Relaxed structures from a DFT study of HBr adsorbed on Co(0001), with a full layer of H in fcc hollows

They can include metastable forms and reference structures, such as a clean host or a free molecule. Learned potentials proposed many of the starting structures, and made any amorphous part.

A slab (BrCo64H17, net moment 115.7 μB), relaxed in r2SCAN+rVV10 with the first 32 atoms held:
82
Lattice="9.8533 0 0 -4.9267 8.5332 0 0 0 24" pbc="T T F"
Co 0 1.422 5
Co 2.463 1.422 5
Co 4.927 1.422 5
Co 7.39 1.422 5
Co -1.232 3.555 5
Co 1.232 3.555 5
Co 3.695 3.555 5
Co 6.158 3.555 5
Co -2.463 5.689 5
Co 0 5.689 5
Co 2.463 5.689 5
Co 4.927 5.689 5
Co -3.695 7.822 5
Co -1.232 7.822 5
Co 1.232 7.822 5
Co 3.695 7.822 5
Co 1.232 0.711 7.001
Co 3.695 0.711 7.001
Co 6.158 0.711 7.001
Co 8.622 0.711 7.001
Co 0 2.844 7.001
Co 2.463 2.844 7.001
Co 4.927 2.844 7.001
Co 7.39 2.844 7.001
Co -1.232 4.978 7.001
Co 1.232 4.978 7.001
Co 3.695 4.978 7.001
Co 6.158 4.978 7.001
Co -2.463 7.111 7.001
Co 0 7.111 7.001
Co 2.463 7.111 7.001
Co 4.927 7.111 7.001
Co -0.026 1.437 9.053
Co 2.438 1.437 9.052
Co 4.902 1.437 9.054
Co 7.365 1.437 9.054
Co -1.258 3.57 9.054
Co 1.207 3.57 9.052
Co 3.67 3.571 9.054
Co 6.133 3.57 9.053
Co -2.489 5.702 9.053
Co -0.025 5.703 9.054
Co 2.438 5.703 9.055
Co 4.901 5.703 9.054
Co -3.72 7.835 9.053
Co -1.257 7.837 9.053
Co 1.207 7.837 9.055
Co 3.669 7.837 9.054
Co 1.203 0.722 11.024
Co 3.674 0.728 11.038
Co 6.133 0.724 11.034
Co 8.598 0.726 11.039
Co -0.031 2.861 11.031
Co 2.444 2.86 11.036
Co 4.901 2.858 11.035
Co 7.369 2.858 11.037
Co -1.255 4.992 11.036
Co 1.207 4.99 11.037
Co 3.669 4.992 11.035
Co 6.134 4.994 11.036
Co -2.487 7.12 11.031
Co -0.026 7.126 11.037
Co 2.439 7.125 11.036
Co 4.902 7.126 11.038
H 2.447 0.006 11.941
H 1.208 2.153 11.939
H 4.901 0.013 11.966
H 7.369 0.012 11.961
H 9.829 0.011 11.962
H 3.672 2.144 11.972
H 6.139 2.148 11.957
H 8.602 2.144 11.967
H -0.022 4.279 11.962
H 2.441 4.276 11.965
H 4.907 4.28 11.959
H 7.369 4.279 11.959
H -1.253 6.412 11.962
H 1.21 6.412 11.96
H 3.674 6.412 11.962
H 6.137 6.414 11.963
H 2.719 1.602 13.835
Br 2.045 1.214 15.029

A slab (BrCo64H17, net moment 115.7 μB), relaxed in r2SCAN+rVV10 with the first 32 atoms held:
82
Lattice="9.8533 0 0 -4.9267 8.5332 0 0 0 24" pbc="T T F"
Co 0 1.422 5
Co 2.463 1.422 5
Co 4.927 1.422 5
Co 7.39 1.422 5
Co -1.232 3.555 5
Co 1.232 3.555 5
Co 3.695 3.555 5
Co 6.158 3.555 5
Co -2.463 5.689 5
Co 0 5.689 5
Co 2.463 5.689 5
Co 4.927 5.689 5
Co -3.695 7.822 5
Co -1.232 7.822 5
Co 1.232 7.822 5
Co 3.695 7.822 5
Co 1.232 0.711 7.001
Co 3.695 0.711 7.001
Co 6.158 0.711 7.001
Co 8.622 0.711 7.001
Co 0 2.844 7.001
Co 2.463 2.844 7.001
Co 4.927 2.844 7.001
Co 7.39 2.844 7.001
Co -1.232 4.978 7.001
Co 1.232 4.978 7.001
Co 3.695 4.978 7.001
Co 6.158 4.978 7.001
Co -2.463 7.111 7.001
Co 0 7.111 7.001
Co 2.463 7.111 7.001
Co 4.927 7.111 7.001
Co -0.025 1.437 9.054
Co 2.438 1.436 9.053
Co 4.902 1.437 9.053
Co 7.364 1.437 9.053
Co -1.256 3.57 9.054
Co 1.207 3.57 9.055
Co 3.67 3.57 9.054
Co 6.133 3.569 9.053
Co -2.488 5.703 9.053
Co -0.025 5.703 9.055
Co 2.438 5.703 9.055
Co 4.902 5.703 9.053
Co -3.72 7.837 9.053
Co -1.256 7.837 9.053
Co 1.207 7.836 9.054
Co 3.669 7.836 9.054
Co 1.205 0.727 11.04
Co 3.675 0.727 11.03
Co 6.133 0.724 11.037
Co 8.595 0.726 11.031
Co -0.022 2.857 11.035
Co 2.438 2.857 11.037
Co 4.903 2.859 11.036
Co 7.365 2.86 11.036
Co -1.257 4.993 11.039
Co 1.208 4.991 11.035
Co 3.671 4.993 11.038
Co 6.135 4.985 11.031
Co -2.483 7.123 11.028
Co -0.026 7.125 11.038
Co 2.44 7.124 11.036
Co 4.898 7.126 11.033
H 2.443 0.019 11.948
H 6.135 6.405 11.941
H 4.906 0.011 11.963
H 7.367 0.012 11.96
H 9.833 0.016 11.959
H 1.212 2.14 11.97
H 3.675 2.146 11.96
H 6.138 2.145 11.961
H 8.598 2.147 11.957
H -0.022 4.279 11.959
H 2.443 4.278 11.96
H 4.905 4.279 11.962
H 7.37 4.279 11.965
H -1.252 6.411 11.967
H 1.21 6.412 11.959
H 3.676 6.412 11.967
H -3.829 8.094 13.742
Br -3.653 7.653 15.086

A slab (BrCo64H17, net moment 115.7 μB), relaxed in r2SCAN+rVV10 with the first 32 atoms held:
82
Lattice="9.8533 0 0 -4.9267 8.5332 0 0 0 24" pbc="T T F"
Co 0 1.422 5
Co 2.463 1.422 5
Co 4.927 1.422 5
Co 7.39 1.422 5
Co -1.232 3.555 5
Co 1.232 3.555 5
Co 3.695 3.555 5
Co 6.158 3.555 5
Co -2.463 5.689 5
Co 0 5.689 5
Co 2.463 5.689 5
Co 4.927 5.689 5
Co -3.695 7.822 5
Co -1.232 7.822 5
Co 1.232 7.822 5
Co 3.695 7.822 5
Co 1.232 0.711 7.001
Co 3.695 0.711 7.001
Co 6.158 0.711 7.001
Co 8.622 0.711 7.001
Co 0 2.844 7.001
Co 2.463 2.844 7.001
Co 4.927 2.844 7.001
Co 7.39 2.844 7.001
Co -1.232 4.978 7.001
Co 1.232 4.978 7.001
Co 3.695 4.978 7.001
Co 6.158 4.978 7.001
Co -2.463 7.111 7.001
Co 0 7.111 7.001
Co 2.463 7.111 7.001
Co 4.927 7.111 7.001
Co -0.025 1.436 9.054
Co 2.438 1.436 9.054
Co 4.902 1.437 9.055
Co 7.365 1.436 9.055
Co -1.257 3.569 9.054
Co 1.207 3.57 9.053
Co 3.67 3.569 9.053
Co 6.133 3.57 9.055
Co -2.489 5.703 9.054
Co -0.025 5.703 9.053
Co 2.437 5.703 9.052
Co 4.902 5.703 9.054
Co -3.72 7.836 9.055
Co -1.257 7.837 9.054
Co 1.207 7.837 9.053
Co 3.671 7.837 9.054
Co 1.208 0.723 11.036
Co 3.671 0.725 11.039
Co 6.133 0.724 11.037
Co 8.597 0.725 11.037
Co -0.025 2.858 11.036
Co 2.44 2.856 11.032
Co 4.901 2.859 11.037
Co 7.366 2.858 11.035
Co -1.256 4.992 11.034
Co 1.205 4.989 11.037
Co 3.673 4.993 11.032
Co 6.133 4.991 11.038
Co -2.489 7.126 11.037
Co -0.026 7.127 11.031
Co 2.442 7.126 11.031
Co 4.902 7.125 11.037
H 1.212 6.409 11.948
H 2.443 0.012 11.963
H 4.907 0.012 11.964
H 7.368 0.012 11.962
H 9.832 0.011 11.962
H 1.21 2.143 11.958
H 3.674 2.146 11.963
H 6.137 2.145 11.959
H 8.601 2.145 11.963
H -0.017 4.281 11.965
H 2.44 4.283 11.951
H 4.906 4.278 11.963
H 7.369 4.279 11.961
H -1.255 6.412 11.959
H 3.674 6.412 11.96
H 6.137 6.412 11.962
H 1.038 4.823 13.756
Br 1.375 5.164 15.101

A slab (BrCo64H17, net moment 98.7 μB), relaxed in rev-vdW-DF2 with the first 32 atoms held:
82
Lattice="9.8918 0 0 -4.9459 8.5665 0 0 0 24.0936" pbc="T T F"
Co 0 1.428 5.02
Co 2.473 1.428 5.02
Co 4.946 1.428 5.02
Co 7.419 1.428 5.02
Co -1.237 3.569 5.02
Co 1.237 3.569 5.02
Co 3.709 3.569 5.02
Co 6.182 3.569 5.02
Co -2.473 5.711 5.02
Co 0 5.711 5.02
Co 2.473 5.711 5.02
Co 4.946 5.711 5.02
Co -3.709 7.853 5.02
Co -1.237 7.853 5.02
Co 1.237 7.853 5.02
Co 3.709 7.853 5.02
Co 1.237 0.714 7.028
Co 3.709 0.714 7.028
Co 6.182 0.714 7.028
Co 8.656 0.714 7.028
Co 0 2.855 7.028
Co 2.473 2.855 7.028
Co 4.946 2.855 7.028
Co 7.419 2.855 7.028
Co -1.237 4.997 7.028
Co 1.237 4.997 7.028
Co 3.709 4.997 7.028
Co 6.182 4.997 7.028
Co -2.473 7.139 7.028
Co 0 7.139 7.028
Co 2.473 7.139 7.028
Co 4.946 7.139 7.028
Co -0.002 1.429 9.048
Co 2.473 1.428 9.047
Co 4.944 1.428 9.047
Co 7.418 1.429 9.048
Co -1.238 3.57 9.047
Co 1.235 3.57 9.048
Co 3.708 3.571 9.047
Co 6.181 3.57 9.048
Co -2.474 5.711 9.048
Co -0.001 5.711 9.048
Co 2.472 5.712 9.049
Co 4.945 5.712 9.048
Co -3.711 7.853 9.047
Co -1.238 7.854 9.047
Co 1.236 7.853 9.047
Co 3.708 7.853 9.048
Co 1.232 0.716 11.026
Co 3.708 0.715 11.034
Co 6.182 0.716 11.027
Co 8.653 0.715 11.031
Co -0.002 2.857 11.03
Co 2.469 2.858 11.026
Co 4.946 2.858 11.026
Co 7.418 2.857 11.03
Co -1.238 4.998 11.03
Co 1.235 4.998 11.031
Co 3.707 4.998 11.03
Co 6.18 4.998 11.03
Co -2.475 7.138 11.026
Co -0.002 7.138 11.026
Co 2.471 7.14 11.03
Co 4.944 7.14 11.03
H 2.47 0.004 11.944
H 4.938 0.004 11.946
H 3.704 2.142 11.944
H 7.413 0.003 11.953
H 9.888 0.003 11.953
H 1.231 2.145 11.951
H 6.178 2.145 11.951
H 8.65 2.144 11.953
H -0.005 4.286 11.953
H 2.468 4.285 11.953
H 4.94 4.285 11.952
H 7.414 4.286 11.952
H -1.242 6.426 11.951
H 1.231 6.428 11.953
H 3.704 6.428 11.952
H 6.178 6.428 11.952
H 3.709 0.712 13.698
Br 3.614 0.732 15.138

A slab (BrCo64H17, net moment 100.6 μB), relaxed in vdW-DF2 with the first 32 atoms held:
82
Lattice="10.2031 0 0 -5.1016 8.8362 0 0 0 24.852" pbc="T T F"
Co 0 1.472 5.178
Co 2.55 1.472 5.178
Co 5.102 1.472 5.178
Co 7.652 1.472 5.178
Co -1.276 3.681 5.178
Co 1.276 3.681 5.178
Co 3.826 3.681 5.178
Co 6.377 3.681 5.178
Co -2.55 5.891 5.178
Co 0 5.891 5.178
Co 2.55 5.891 5.178
Co 5.102 5.891 5.178
Co -3.826 8.1 5.178
Co -1.276 8.1 5.178
Co 1.276 8.1 5.178
Co 3.826 8.1 5.178
Co 1.276 0.736 7.25
Co 3.826 0.736 7.25
Co 6.377 0.736 7.25
Co 8.928 0.736 7.25
Co 0 2.945 7.25
Co 2.55 2.945 7.25
Co 5.102 2.945 7.25
Co 7.652 2.945 7.25
Co -1.276 5.155 7.25
Co 1.276 5.155 7.25
Co 3.826 5.155 7.25
Co 6.377 5.155 7.25
Co -2.55 7.363 7.25
Co 0 7.363 7.25
Co 2.55 7.363 7.25
Co 5.102 7.363 7.25
Co -0.003 1.474 9.332
Co 2.548 1.474 9.331
Co 5.099 1.475 9.332
Co 7.65 1.474 9.333
Co -1.278 3.683 9.332
Co 1.272 3.684 9.332
Co 3.824 3.684 9.332
Co 6.375 3.683 9.333
Co -2.553 5.892 9.333
Co -0.003 5.892 9.333
Co 2.548 5.892 9.333
Co 5.099 5.892 9.333
Co -3.829 8.101 9.332
Co -1.278 8.101 9.332
Co 1.273 8.101 9.333
Co 3.823 8.101 9.333
Co 1.269 0.738 11.374
Co 3.823 0.737 11.375
Co 6.373 0.739 11.379
Co 8.924 0.739 11.38
Co -0.005 2.948 11.378
Co 2.546 2.95 11.374
Co 5.099 2.949 11.378
Co 7.649 2.948 11.379
Co -1.279 5.157 11.379
Co 1.271 5.157 11.379
Co 3.822 5.157 11.379
Co 6.373 5.158 11.379
Co -2.555 7.365 11.378
Co -0.004 7.366 11.379
Co 2.547 7.366 11.38
Co 5.097 7.366 11.38
H 2.545 0.004 12.262
H 5.092 0.005 12.271
H 7.644 0.005 12.271
H 10.195 0.005 12.271
H 1.268 2.216 12.262
H 3.817 2.213 12.268
H 6.369 2.215 12.271
H 8.921 2.214 12.272
H -0.008 4.423 12.271
H 2.542 4.421 12.271
H 5.094 4.423 12.271
H 7.645 4.423 12.27
H -1.284 6.632 12.271
H 1.267 6.632 12.271
H 3.818 6.631 12.271
H 6.369 6.633 12.271
H 3.232 1.88 14.353
Br 2.568 1.507 15.575
